Relaxed structures: amorphous SiO2/HfO2 with an oxide layer of 50% Cs and 50% Na

Each slab has the added oxide between SiO2 below and HfO2 above. Learned potentials melted, quenched and relaxed it. DFT then relaxed only its middle, for up to 12 steps.

A slab (Cs4Hf24Na4O100Si24), relaxed in r2SCAN:
156
Lattice="10.5 0 0 0 10.5 0 0 0 29" pbc="T T F"
O 1.528 5.65 5.105
O 10.086 7.745 5.205
O 4.692 8.739 5.246
O 2.357 2.89 5.306
O 7.409 8.107 5.293
O 2.846 0.21 5.354
O 0.362 1.265 5.38
O 3.949 4.829 5.73
O 2.122 8.178 5.725
Si 0.961 7.053 5.787
O 8.904 10.155 5.774
Si 1.901 1.433 5.868
Si 2.369 4.428 5.86
Si 8.849 8.543 5.926
O 8.444 2.309 6.006
O 6.804 4.389 6.019
Si 3.306 9.261 5.952
Si 5.981 8.136 6.056
Si 9.491 1.085 6.226
Si 5.364 5.053 6.5
O 5.612 6.641 6.54
Si 8.04 3.655 6.829
O 9.398 4.539 7.081
O 1.598 4.3 7.316
O 0.579 6.617 7.304
O 6.166 9.104 7.364
O 1.927 1.31 7.501
O 8.875 8.168 7.5
O 3.611 9.394 7.552
O 9.86 1.13 7.813
Si 0.256 5.11 7.819
O 5.057 4.369 7.931
O 7.438 3.297 8.306
Si 4.966 9.235 8.443
Si 0.757 1.27 8.618
Si 6.077 3.796 9.037
Si 9.029 8.018 9.079
O 5.081 0.138 9.245
O 7.66 0.939 9.283
O 10.476 5.142 9.424
O 8.217 6.656 9.373
O 0.891 2.612 9.504
O 0.079 7.984 9.544
O 4.949 8.021 9.528
O 0.945 0.033 9.622
Si 6.162 1.057 9.956
O 5.572 2.557 9.965
O 6.268 5.014 10.024
O 8.348 9.1 10.07
Si 8.183 0.098 10.591
Si 7.337 6.047 10.581
O 2.089 6.778 10.839
Si 1.372 3.005 11.006
O 2.616 4.039 11.03
Si 9.957 5.182 10.977
Si 0.774 7.683 10.978
Si 0.62 0.146 11.2
Si 4.986 7.6 11.175
O 8.383 5.027 11.333
O 6.779 0.48 11.406
O 9.527 0.554 11.383
O 4.373 6.051 11.44
O 6.603 7.172 11.438
O 0.121 3.856 11.641
O 1.411 1.499 11.749
Si 2.863 5.577 11.688
O 10.261 6.618 11.706
O 0.906 9.14 11.769
O 4.41 8.667 12.132
Na 9.984 2.483 13.229
O 2.334 5.498 13.196
Cs 6.366 3.548 13.295
Cs 3.661 0.33 13.923
O 3.943 3.688 14.336
O 1.314 3.248 14.362
Si 2.494 4.364 14.483
O 9.731 1.18 14.88
Cs 4.867 7.46 15.233
Cs 10.316 7.625 15.357
Na 7.815 0.448 15.544
O 2.312 5.216 15.84
O 5.803 10.213 15.79
Hf 0.351 2.232 15.994
O 2.046 1.029 16.332
Na 3.813 2.524 16.312
O 9.729 3.906 16.409
O 7.845 8.936 17.571
O 3.915 9.149 17.634
Hf 5.827 10.193 17.722
O 7.571 1.01 17.825
O 10.451 1.365 17.81
O 7.843 6.087 17.785
O 0.553 6.481 17.795
O 4.005 6.527 17.788
O 0.567 9.293 17.827
O 4.298 1.111 17.915
Hf 2.404 5.336 17.921
Hf 2.415 10.406 18.024
Hf 9.536 5.034 18.089
Na 5.739 5.162 18.055
O 3.563 3.756 18.202
Hf 9.256 10.143 18.318
O 0.952 3.985 18.574
O 6.002 3.402 19.175
O 5.911 8.75 19.206
O 9.05 3.475 19.304
Hf 7.581 7.459 19.294
Hf 4.301 2.379 19.433
Hf 0.64 7.746 19.437
Hf 4.133 7.732 19.363
Hf 7.482 2.194 19.466
Hf 0.35 2.377 19.479
O 2.354 8.892 19.617
O 2.238 1.302 19.656
O 9.313 8.739 19.716
O 2.31 6.288 19.826
O 5.845 0.952 19.943
O 9.419 6.231 19.887
O 5.854 6.387 19.924
O 9.281 0.947 19.958
O 0.575 2.191 21.541
O 4.076 2.19 21.544
O 7.578 2.192 21.543
O 0.578 7.439 21.541
O 4.077 7.44 21.538
O 7.576 7.442 21.541
O 0.58 4.914 21.737
O 4.079 4.913 21.738
O 7.578 4.915 21.736
O 0.583 10.165 21.739
O 4.079 10.163 21.739
O 7.578 10.165 21.738
Hf 2.331 0.778 22.029
Hf 5.829 0.779 22.028
Hf 9.33 0.778 22.026
Hf 2.329 6.028 22.025
Hf 5.829 6.029 22.024
Hf 9.329 6.028 22.023
Hf 0.579 3.442 23.126
Hf 4.079 3.443 23.128
Hf 7.579 3.443 23.126
Hf 0.58 8.692 23.125
Hf 4.078 8.691 23.125
Hf 7.578 8.692 23.125
O 5.829 2.15 23.498
O 9.329 2.146 23.498
O 2.327 2.15 23.498
O 9.329 4.588 23.549
O 2.331 7.399 23.495
O 5.827 7.399 23.495
O 9.328 7.396 23.495
O 9.329 9.836 23.549
O 2.329 4.591 23.555
O 5.829 4.59 23.552
O 2.329 9.84 23.557
O 5.829 9.84 23.553

A slab (Cs4Hf24Na4O100Si24), relaxed in r2SCAN:
156
Lattice="10.5 0 0 0 10.5 0 0 0 29" pbc="T T F"
O 2.196 9.582 5.02
O 3.457 1.497 5.16
O 4.907 9.695 5.179
O 2.229 6.995 5.305
O 3.56 4.339 5.402
O 10.252 8.343 5.536
Si 3.481 10.419 5.59
Si 1.383 8.343 5.739
O 7.583 8.795 5.79
Si 3.714 2.834 6.089
Si 2.72 5.62 6.069
O 10.402 2.577 6.3
Si 6.082 9.27 6.255
O 9.355 0.16 6.375
O 1.267 4.969 6.39
Si 9.071 9.065 6.446
O 5.261 2.635 6.61
O 6.335 0.138 7.071
Si 0.986 3.529 7.064
O 5.471 8.047 7.119
Si 9.438 1.567 7.156
O 2.467 2.821 7.186
O 3.37 10.364 7.231
O 7.912 2.169 7.309
O 3.667 6.087 7.315
O 1.453 8.596 7.345
Si 6.341 1.71 7.426
O 9.073 8.654 8.035
Si 4.519 7.212 8.128
Si 2.511 9.425 8.249
O 0.241 3.894 8.437
O 10.253 1.353 8.55
O 9.43 6.233 8.776
O 3.45 8.221 8.839
O 6.038 1.811 9.005
O 5.326 6.333 9.217
Si 8.881 7.643 9.289
O 1.638 10.212 9.316
Si 9.839 4.804 9.453
O 7.283 7.868 9.545
Na 7.473 10.174 9.668
O 8.442 4.031 9.762
Si 0.392 0.609 9.855
Cs 3.069 4.279 10.347
Si 6.24 6.969 10.427
Si 5.919 1.98 10.62
O 9.642 10.376 10.557
O 9.539 7.926 10.708
O 1.041 1.625 10.9
O 0.059 5.068 10.899
O 4.425 1.503 10.952
O 6.23 3.503 11.09
O 2.815 6.928 11.071
Si 7.634 4.321 11.159
O 7.124 5.86 11.201
O 7.024 1.084 11.338
O 5.338 7.876 11.351
O 3.356 9.575 11.537
Si 3.729 7.971 11.802
Si 9.411 9.232 11.774
Si 3.937 0.448 12.149
Na 0.945 7.175 12.199
O 7.834 9.436 12.215
O 8.71 4 12.341
Si 10.304 4.435 12.444
Si 1.19 1.775 12.551
O 1.06 3.435 12.6
Si 6.961 0.245 12.831
O 10.491 8.994 12.842
O 5.3 0.065 12.937
O 2.783 1.356 12.868
O 3.678 7.712 13.387
O 0.186 1.215 13.581
O 0.022 5.503 13.62
O 7.519 0.883 14.121
Si 0.046 6.008 15.24
O 1.005 7.323 15.223
Hf 2.95 8.017 15.159
Na 1.466 1.403 15.344
Cs 9.553 9.516 15.435
O 2.352 9.855 15.465
O 8.993 6.292 15.576
Cs 4.367 3.898 15.719
O 4.547 8.688 16.201
O 0.761 5.124 16.391
O 3.294 6.465 16.53
O 6.173 6.114 16.553
Cs 7.931 1.942 16.938
O 2.892 1.595 17.028
Hf 3.313 10.115 17.239
Hf 7.984 6.285 17.322
Hf 4.981 7.253 17.69
Hf 1.605 6.547 17.751
O 2.111 8.597 17.874
O 10 7.236 18.067
O 7.881 4.524 18.208
O 7.013 7.834 18.255
O 0.229 2.609 18.518
O 4.72 9.271 18.544
O 3.182 3.926 18.57
Hf 2.14 2.207 18.812
O 3.321 6.784 19.131
O 7.354 0.293 19.223
O 2.663 0.281 19.301
O 5.57 5.718 19.387
O 0.919 5.591 19.482
Hf 6.754 9.153 19.823
Hf 10.282 3.957 20.009
Hf 3.171 8.881 19.977
Hf 7.04 4.48 20.092
Hf 3.821 4.917 20.091
Hf 10.073 7.204 20.057
O 8.829 5.642 20.332
Na 9.264 0.596 20.452
O 8.571 8.441 20.545
O 8.537 3.027 20.563
O 1.559 3.109 20.631
O 5.204 3.48 20.555
O 1.365 8.165 20.578
O 5.001 8.35 20.693
O 3.3 4.411 22.23
O 6.802 4.413 22.229
O 10.301 4.413 22.229
O 3.297 9.66 22.21
O 6.799 9.661 22.212
O 10.3 9.661 22.211
O 3.305 1.887 22.419
O 6.804 1.889 22.421
O 10.302 1.89 22.42
O 3.302 7.135 22.413
O 6.801 7.134 22.412
O 10.301 7.134 22.412
Hf 1.554 3.004 22.715
Hf 5.053 3.003 22.716
Hf 8.552 3.005 22.715
Hf 1.552 8.252 22.695
Hf 5.052 8.252 22.695
Hf 8.552 8.25 22.695
Hf 3.303 0.413 23.798
Hf 6.803 0.415 23.8
Hf 10.303 0.415 23.798
Hf 3.301 5.672 23.809
Hf 6.801 5.671 23.81
Hf 10.301 5.671 23.808
O 1.553 1.565 24.235
O 5.055 1.564 24.237
O 8.553 1.563 24.237
O 1.55 4.379 24.184
O 5.051 4.38 24.184
O 8.55 4.379 24.184
O 1.55 6.821 24.229
O 5.051 6.821 24.23
O 8.551 6.82 24.23
O 1.553 9.626 24.163
O 5.05 9.626 24.162
O 8.555 9.624 24.163

A slab (Cs4Hf24Na4O100Si24), relaxed in r2SCAN:
156
Lattice="10.5 0 0 0 10.5 0 0 0 29" pbc="T T F"
O 2.8 1.732 5.018
O 3.78 4.45 5.112
O 2.109 9.531 5.251
O 5.702 6.305 5.367
O 2.849 6.98 5.444
Si 3.501 2.99 5.801
Si 4.111 5.93 5.762
O 8.087 7.658 5.837
Si 2.239 0.499 5.949
O 0.204 7.961 6.149
Si 1.842 8.138 6.093
O 8.111 5.045 6.239
Si 7.133 6.383 6.239
O 4.866 2.257 6.291
O 0.777 1.049 6.376
O 9.102 10.183 6.354
Si 9.228 8.556 6.606
O 8.94 2.442 6.664
Si 9.775 1.052 6.963
O 2.535 3.349 7.065
O 3.264 0.193 7.23
Si 8.142 3.76 7.264
O 4.159 5.885 7.386
O 6.579 3.515 7.542
O 2.259 8.384 7.661
Si 5.511 2.351 7.765
O 6.653 6.576 7.781
O 4.837 8.443 7.795
Si 3.508 9.333 8.124
Si 5.133 6.892 8.229
O 8.918 8.432 8.197
O 6.283 1.079 8.411
O 9.939 0.973 8.583
Si 2.794 3.078 8.634
O 4.367 2.756 8.834
O 8.663 4.085 8.775
O 1.925 1.825 9.045
O 2.359 4.383 9.518
Si 0.561 1.281 9.656
O 3.676 9.702 9.667
Si 6.977 0.773 9.844
O 4.862 6.622 9.777
Si 8.701 8.571 9.838
O 8.126 10.14 9.976
Si 7.757 3.774 10.138
O 6.287 4.473 10.088
O 7.623 2.165 10.292
O 1.014 10.45 10.406
O 7.439 7.806 10.548
O 10.49 2.355 10.714
O 10.014 8.13 10.698
O 5.753 0.459 10.868
Si 5.361 5.532 10.873
Si 4.509 9.934 11.037
Si 2.449 4.921 11.057
O 1.892 6.416 11.355
O 4.025 4.881 11.514
O 8.235 4.184 11.598
O 10.142 5.779 11.748
O 5.13 8.61 11.687
Si 1.754 10.293 11.835
Si 0.462 7.306 11.864
O 3.367 0.096 11.99
O 1.914 3.662 11.988
Si 6.595 7.849 11.979
Si 0.707 2.598 12.147
O 6.096 6.273 12.114
O 1.531 8.773 12.194
Si 9.332 4.731 12.639
O 1.146 1.108 12.706
O 10.109 3.29 13.085
Cs 8.367 0.596 13.195
O 7.223 8.429 13.294
O 0.089 7.476 13.478
O 8.784 5.256 14.034
Cs 3.453 7.39 14.034
Cs 3.137 3.559 14.758
O 0.935 4.943 15.084
Hf 10.278 6.411 15.094
Na 6.954 5.602 15.161
Na 10.153 3.068 15.517
Na 7.115 8.436 15.664
Na 0.982 9.718 15.77
O 8.467 1.514 15.96
O 1.395 1.66 16.096
O 5.423 6.888 16.166
O 8.626 6.755 16.306
O 1.057 7.473 16.395
Cs 5.255 1.319 16.604
O 7.138 9.926 17.607
Hf 8.572 0.918 17.735
O 3.001 0.064 17.793
O 6.779 4.965 17.821
O 10.391 10.23 17.764
Hf 1.377 1.274 17.933
O 10.364 5.063 17.858
O 3.273 5.678 17.99
Hf 5.255 6.501 18.001
Hf 1.347 6.571 18.101
Hf 8.519 6.163 18.161
O 10.028 2.191 18.566
O 7.354 2.128 18.761
O 4.757 8.292 18.758
O 4.773 3.03 18.874
O 7.079 7.356 18.903
O 9.951 7.402 18.907
O 1.885 2.959 18.977
O 1.847 8.147 19.212
Hf 6.589 3.738 19.434
Hf 6.653 9.266 19.386
Hf 3.34 9.55 19.417
Hf 10.477 3.871 19.471
Hf 3.362 4.23 19.482
Hf 10.454 9.215 19.506
O 8.582 4.81 19.865
O 8.58 10.108 19.894
O 1.498 0.078 19.991
O 1.494 5.284 19.981
O 5.096 5.331 19.991
O 5.104 10.485 20.002
O 3.315 3.987 21.61
O 6.815 3.986 21.612
O 10.314 3.988 21.613
O 3.315 9.236 21.611
O 6.814 9.237 21.611
O 10.313 9.238 21.61
O 3.315 1.263 21.806
O 6.815 1.264 21.808
O 10.315 1.264 21.807
O 3.315 6.514 21.808
O 6.816 6.513 21.808
O 10.316 6.516 21.804
Hf 1.564 0.151 22.093
Hf 5.065 0.151 22.095
Hf 8.564 0.152 22.095
Hf 1.564 5.402 22.096
Hf 5.065 5.401 22.096
Hf 8.565 5.401 22.095
Hf 3.315 2.737 23.194
Hf 6.815 2.738 23.196
Hf 10.315 2.737 23.196
Hf 3.315 7.987 23.195
Hf 6.816 7.986 23.195
Hf 10.315 7.986 23.193
O 1.564 1.591 23.618
O 5.065 1.591 23.619
O 8.565 1.593 23.62
O 1.568 4.032 23.568
O 5.061 4.032 23.568
O 8.562 4.033 23.57
O 1.564 6.841 23.62
O 5.066 6.841 23.62
O 8.567 6.841 23.62
O 1.563 9.282 23.566
O 5.064 9.281 23.568
O 8.563 9.281 23.568

A slab (Cs4Hf24Na4O100Si24), relaxed in r2SCAN:
156
Lattice="10.5 0 0 0 10.5 0 0 0 30" pbc="T T F"
O 2.996 5.014 5.349
O 5.366 3.873 5.75
O 5.246 6.572 5.689
Si 4.455 5.193 6.052
O 0.257 4.085 6.313
O 7.318 8.254 6.284
Si 1.819 4.564 6.416
O 7.016 1.911 6.488
O 10.146 8.079 6.638
Si 5.887 7.631 6.774
O 3.101 0.407 6.87
O 2.465 3.141 6.937
Si 5.922 2.995 7.01
O 4.772 8.794 7.027
O 1.563 6.036 7.08
Si 8.675 8.676 7.122
O 8.685 10.321 7.171
Si 8.118 1.306 7.522
Si 0.922 7.451 7.519
O 2.119 8.527 7.456
Si 3.167 1.871 7.618
O 9.255 2.443 7.633
Si 3.418 9.474 7.603
O 4.248 5.209 7.71
O 4.739 2.2 7.766
Si 10.026 3.853 7.767
O 6.521 4.073 8.101
O 6.17 6.789 8.148
O 9.201 5.213 8.167
O 8.483 7.932 8.547
Si 5.619 5.339 8.62
O 7.323 1.287 8.937
O 0.644 3.569 8.92
O 0.328 7.123 9.012
O 2.486 1.594 9.073
Si 9.276 6.598 9.066
O 3.622 9.763 9.206
Si 3.232 0.559 10.058
O 5.278 5.272 10.177
Si 7.721 2.168 10.309
O 9.329 2.303 10.395
Si 0.2 3.18 10.518
O 7.247 3.692 10.546
O 4.571 1.228 10.574
O 8.843 6.304 10.6
O 2.281 10.456 11.181
O 0.184 4.646 11.271
Cs 3.083 7.412 11.284
Si 6.114 4.518 11.425
O 6.964 1.351 11.52
O 1.066 2.194 11.498
Si 5.392 1.719 11.858
Si 9.816 5.932 11.865
O 5.171 3.302 12.022
Si 1.335 0.746 12.245
O 0.107 7.316 12.269
O 6.502 5.52 12.532
O 0.118 10.217 12.485
O 4.905 0.936 13.144
Si 10.191 8.748 13.229
Na 8.119 0.563 13.35
O 9.315 5.362 13.323
O 8.624 8.844 13.387
O 2.263 0.973 13.559
O 8.864 2.668 13.649
O 3.676 9.12 13.618
Si 3.675 0.161 13.905
Cs 6.234 7.7 14.072
Si 9.485 3.973 14.204
O 0.519 8.547 14.578
Na 0.54 6.404 14.684
O 0.573 4.089 14.82
O 6.731 0.627 15.306
Na 7.082 2.839 15.377
O 3.964 0.539 15.492
O 8.954 4.208 15.831
Cs 2.883 8.148 16.231
Si 5.468 0.581 16.258
Cs 8.697 9.374 16.345
Si 0.025 4.137 16.404
Na 2.701 1.708 16.965
O 5.359 2.026 17.088
O 0.468 5.53 17.119
O 5.432 9.688 17.14
O 0.53 2.826 17.211
O 1.365 0.532 18.863
O 4.144 4.202 18.925
O 6.691 4.243 18.867
O 6.636 7.565 18.891
O 1.375 7.804 18.901
O 9.381 7.759 18.929
O 6.621 0.65 19.005
O 9.356 0.567 18.953
O 4.081 0.686 18.983
O 9.624 4.158 19.047
O 4.145 7.57 18.955
Hf 0.053 2.231 19.116
Hf 5.492 2.398 19.094
Hf 0.09 6.089 19.071
Hf 5.461 9.398 19.141
Hf 5.514 5.895 19.359
Hf 0.22 9.418 19.443
O 1.691 2.603 20.232
O 1.705 5.704 20.225
Hf 2.802 0.67 20.44
Hf 8.091 4.155 20.434
Hf 2.809 7.658 20.418
Hf 7.977 0.659 20.488
Hf 2.969 4.137 20.518
Hf 8.005 7.657 20.466
O 6.939 2.464 20.642
O 6.903 9.366 20.684
O 6.907 5.887 20.807
O 1.651 9.415 20.832
O 4.188 2.399 20.92
O 9.449 2.354 20.9
O 9.45 5.976 20.868
O 4.146 9.393 20.858
O 4.186 5.914 20.96
O 9.418 9.4 20.975
O 3.023 0.668 22.601
O 8.274 0.668 22.59
O 3.025 4.146 22.599
O 8.275 4.145 22.591
O 3.037 7.656 22.596
O 8.288 7.656 22.586
O 0.304 0.659 22.796
O 5.552 0.658 22.795
O 0.305 4.152 22.797
O 5.553 4.152 22.795
O 0.315 7.655 22.787
O 5.563 7.656 22.783
Hf 4.436 2.406 23.086
Hf 9.688 2.404 23.08
Hf 4.448 5.904 23.077
Hf 9.701 5.903 23.073
Hf 4.448 9.406 23.079
Hf 9.7 9.405 23.071
Hf 1.778 0.656 24.187
Hf 7.031 0.657 24.178
Hf 1.78 4.151 24.186
Hf 7.031 4.152 24.179
Hf 1.786 7.654 24.18
Hf 7.038 7.655 24.171
O 8.333 5.904 24.541
O 8.333 9.408 24.54
O 0.63 2.404 24.609
O 3.074 2.407 24.568
O 5.883 2.406 24.608
O 8.325 2.406 24.559
O 0.641 5.908 24.604
O 3.082 5.904 24.55
O 5.893 5.909 24.6
O 0.64 9.402 24.602
O 3.082 9.407 24.551
O 5.894 9.403 24.601

A slab (Cs4Hf24Na4O100Si24), relaxed in r2SCAN:
156
Lattice="10.5 0 0 0 10.5 0 0 0 29" pbc="T T F"
O 10.183 8.895 5.004
O 0.717 1.18 5.228
O 9.416 6.224 5.276
O 10.373 3.712 5.353
O 7.665 4.291 5.625
O 4.187 0.811 5.722
Si 0.645 10.102 5.699
O 5.076 3.48 5.767
Si 9.2 7.764 5.77
O 7.568 8.087 5.824
O 2.51 2.918 5.904
Si 9.216 4.729 5.929
O 2.205 9.547 5.855
Si 0.905 2.618 6.03
O 4.89 8.663 6.177
Si 3.995 2.358 6.296
O 5.842 6.102 6.335
Si 6.223 4.49 6.373
Si 3.746 9.859 6.396
Si 6.169 7.696 6.633
O 10.27 10.38 7.033
O 9.73 7.758 7.305
O 9.373 4.705 7.559
O 0.59 2.769 7.65
O 4.166 2.169 7.917
O 6.368 3.982 7.901
Si 9.988 9.17 8.047
O 3.679 10.112 8.016
O 6.127 0.39 8.198
O 6.428 7.874 8.257
Si 10.389 3.931 8.572
Si 4.596 0.791 8.679
O 0.977 9.071 8.667
O 8.571 9.499 8.724
O 3.526 7.704 8.857
Si 7.481 0.182 9.101
O 8.061 1.713 9.065
O 1.155 4.751 9.243
Si 5.093 7.329 9.25
O 5.319 5.728 9.288
Si 5.974 4.28 9.418
Si 2.126 8.334 9.565
O 9.781 3.338 9.931
O 4.317 0.885 10.243
Si 8.302 2.824 10.225
O 7.418 4.208 10.222
O 1.264 7.098 10.161
O 5.122 3.245 10.259
Si 1.611 5.583 10.58
O 7.109 10.364 10.642
O 5.181 7.617 10.848
O 2.51 9.335 10.774
O 3.187 5.623 11.002
Si 4.572 2.107 11.325
O 8.252 2.046 11.634
Na 7.191 6.245 11.749
O 0.748 5.066 11.876
Si 4.209 6.635 11.853
Si 7.226 0.797 11.971
Cs 0.828 1.695 12.151
O 3.441 2.642 12.241
O 5.817 1.525 12.258
O 0.707 8.571 12.427
Si 2.314 9.014 12.385
O 3.213 7.661 12.624
O 9.242 6.638 12.707
O 5.193 5.846 12.798
O 7.809 10.413 13.145
Si 10.327 5.392 13.194
Si 10.25 7.791 13.437
O 2.572 10.145 13.428
Na 4.117 4.08 13.784
O 9.752 4.11 13.909
O 0.571 6.538 14.165
O 9.524 8.837 14.396
Si 8.517 10.155 14.635
O 9.415 1.009 14.873
Cs 5.485 1.469 15.418
Cs 7.083 6.605 15.443
Cs 3.229 6.808 15.397
Na 1.823 0.122 15.456
Hf 9.399 2.869 15.721
O 7.423 9.738 15.658
O 4.238 4.117 16.045
O 7.747 3.833 16.152
O 0.671 3.421 16.393
O 2.479 8.927 16.922
O 8.983 2.232 17.628
Na 7.625 9.379 17.829
Hf 4.32 4.317 17.896
O 2.425 5.529 17.918
O 5.668 0.11 17.965
O 6.146 5.364 17.977
O 9.803 10.212 17.963
O 2.384 0.513 18.055
Hf 7.645 3.812 18.25
Hf 0.934 4.079 18.224
O 9.495 4.964 18.181
Hf 3.995 9.526 18.266
O 5.687 2.855 18.407
O 5.07 7.865 18.418
Hf 1.014 9.341 18.352
O 2.844 3.174 18.773
O 0.431 7.503 18.893
O 7.875 7.561 19.117
Hf 9.38 1.145 19.381
O 0.476 2.521 19.455
Hf 6.124 6.62 19.527
O 2.695 8.549 19.515
Hf 6.102 1.212 19.573
Hf 9.386 6.399 19.595
Hf 2.388 6.603 19.625
Hf 2.269 1.534 19.695
O 7.788 2.463 19.762
O 4.206 5.576 19.991
O 7.7 10.487 20.039
O 0.73 0.034 20.094
O 4.165 0.349 20.052
O 7.681 5.179 20.088
O 0.804 5.296 20.103
O 2.454 1.261 21.731
O 5.953 1.258 21.732
O 9.459 1.263 21.733
O 2.452 6.511 21.73
O 5.956 6.507 21.728
O 9.464 6.513 21.731
O 2.45 3.983 21.928
O 5.952 3.981 21.925
O 9.454 3.984 21.924
O 2.455 9.234 21.931
O 5.953 9.231 21.925
O 9.456 9.233 21.93
Hf 0.702 5.1 22.214
Hf 4.201 5.095 22.21
Hf 7.702 5.096 22.212
Hf 0.705 10.349 22.218
Hf 4.203 10.347 22.216
Hf 7.703 10.345 22.217
Hf 2.449 2.51 23.317
Hf 5.95 2.509 23.316
Hf 9.453 2.512 23.317
Hf 2.454 7.759 23.317
Hf 5.953 7.757 23.314
Hf 9.456 7.761 23.319
O 0.703 1.219 23.69
O 4.202 1.214 23.69
O 7.699 1.214 23.688
O 0.699 3.661 23.743
O 4.202 3.655 23.738
O 7.702 3.656 23.739
O 0.703 6.467 23.69
O 4.205 6.462 23.683
O 7.704 6.464 23.683
O 0.706 8.909 23.747
O 4.205 8.904 23.741
O 7.702 8.905 23.742

A slab (Cs4Hf24Na4O100Si24), relaxed in r2SCAN:
156
Lattice="10.5 0 0 0 10.5 0 0 0 29" pbc="T T F"
O 1.71 0.561 5.038
O 2.025 3.406 5.165
O 2.77 6.049 5.427
O 9.518 6.581 5.417
O 8.828 3.955 5.476
O 4.935 7.755 5.54
O 2.35 8.626 5.545
O 10.242 9.147 5.511
Si 1.447 2 5.758
O 10.325 1.927 5.881
Si 1.227 9.735 5.881
O 7.623 1.511 5.986
Si 3.375 7.465 5.996
Si 2.111 4.739 6.141
O 7.717 8.217 6.092
Si 9.323 7.994 6.2
Si 8.882 2.516 6.253
Si 9.522 5.212 6.26
Si 6.15 8.318 6.512
O 0.576 4.932 6.64
O 5.924 9.937 6.604
Si 6.875 0.625 7.152
O 2.175 1.933 7.216
O 3.033 4.495 7.437
O 1.116 10.161 7.47
O 8.635 5.38 7.628
O 3.365 7.484 7.621
O 9.944 7.774 7.706
O 8.842 2.826 7.851
O 5.944 7.46 7.892
O 8.086 10.448 7.997
O 5.98 1.523 8.144
Si 1.67 0.915 8.368
Si 8.258 4.146 8.603
Si 4.543 7.228 8.71
O 6.67 3.954 8.826
Si 3.399 4.4 8.997
O 2.849 0.293 9.261
Si 5.834 2.645 9.298
O 4.307 3.109 9.334
O 4.26 5.746 9.34
Si 10.165 7.975 9.291
O 0.767 1.82 9.392
Si 8.273 10.269 9.58
O 1.201 7.824 9.773
O 9.617 9.427 9.764
O 2.104 4.094 9.939
O 4.617 8.267 9.937
O 8.941 4.247 10.043
O 6.846 9.668 10.084
O 9.263 6.978 10.224
O 8.562 1.158 10.355
Si 1.396 2.765 10.584
O 6.269 2.184 10.801
Si 2.922 0.283 10.884
Si 5.465 9.283 10.864
O 4.494 0.048 11.2
Si 1.727 7.988 11.348
O 2.408 1.762 11.397
O 2.009 9.617 11.519
Si 7.604 1.621 11.577
O 0.295 3.357 11.629
Si 9.312 4.032 11.585
O 2.854 7.068 11.898
Si 9.385 7.075 11.853
O 8.293 2.944 12.284
O 9.22 5.484 12.342
O 0.359 7.617 12.251
O 5.909 8.696 12.294
O 8.354 8.126 12.49
O 7.437 0.353 12.57
Cs 5.061 5.393 12.624
Si 7.265 9.219 13.107
Na 1.819 6.532 13.866
O 7.132 9.226 14.645
Cs 4.563 0.339 14.676
O 4.599 3.231 14.708
O 3.125 5.846 15.397
Cs 1.461 2.412 15.582
Cs 7.657 2.768 15.67
Hf 4.33 4.511 16.091
O 2.538 10.13 16.332
O 6.181 5.099 16.463
Na 6.85 8.019 16.484
Na 3.008 7.793 16.672
O 3.543 3.617 17.733
O 5.001 8.809 17.869
O 0.725 1.308 18.148
O 1.214 6.701 18.1
O 7.779 6.791 18.13
O 4.329 0.994 18.234
O 7.678 1.313 18.202
Na 9.701 5.577 18.168
O 0.537 9.316 18.197
O 7.889 9.373 18.187
Hf 2.37 10.484 18.177
O 4.331 6.156 18.31
O 0.756 4.044 18.428
Hf 6.447 5.365 18.45
O 8.087 4.115 18.576
Hf 6.061 10.358 18.649
Hf 9.511 0.039 18.707
Hf 2.446 5.208 18.715
O 2.746 8.955 19.464
Hf 4.198 2.531 19.633
O 5.808 3.742 19.577
Hf 4.449 7.788 19.631
Hf 0.934 2.605 19.734
Hf 7.595 2.624 19.723
Hf 0.84 7.897 19.669
Hf 7.93 7.94 19.776
O 2.496 1.269 20.109
O 9.524 1.644 20.127
O 6.087 9.087 20.149
O 5.99 1.303 20.214
O 2.642 3.799 20.161
O 6.18 6.547 20.183
O 9.623 6.705 20.176
O 9.527 9.286 20.198
O 2.568 6.576 20.258
O 0.806 2.515 21.856
O 4.312 2.512 21.862
O 7.812 2.519 21.867
O 0.811 7.761 21.852
O 4.321 7.76 21.857
O 7.827 7.767 21.861
O 0.813 10.488 22.046
O 4.319 10.485 22.049
O 0.816 5.233 22.054
O 4.317 5.233 22.058
O 7.816 5.239 22.064
O 7.817 10.489 22.057
Hf 2.565 1.1 22.335
Hf 6.067 1.103 22.348
Hf 9.565 1.107 22.341
Hf 2.566 6.346 22.339
Hf 6.067 6.351 22.346
Hf 9.569 6.354 22.343
Hf 0.812 3.763 23.446
Hf 4.313 3.762 23.45
Hf 0.817 9.015 23.436
Hf 4.318 9.014 23.44
Hf 7.822 9.017 23.446
Hf 7.814 3.769 23.454
O 2.557 2.466 23.811
O 6.06 2.469 23.824
O 9.565 2.474 23.819
O 2.566 7.718 23.805
O 6.072 7.719 23.816
O 9.577 7.723 23.818
O 2.564 4.91 23.873
O 6.061 4.912 23.878
O 9.566 4.917 23.875
O 2.568 10.16 23.861
O 6.067 10.16 23.87
O 9.57 10.166 23.868
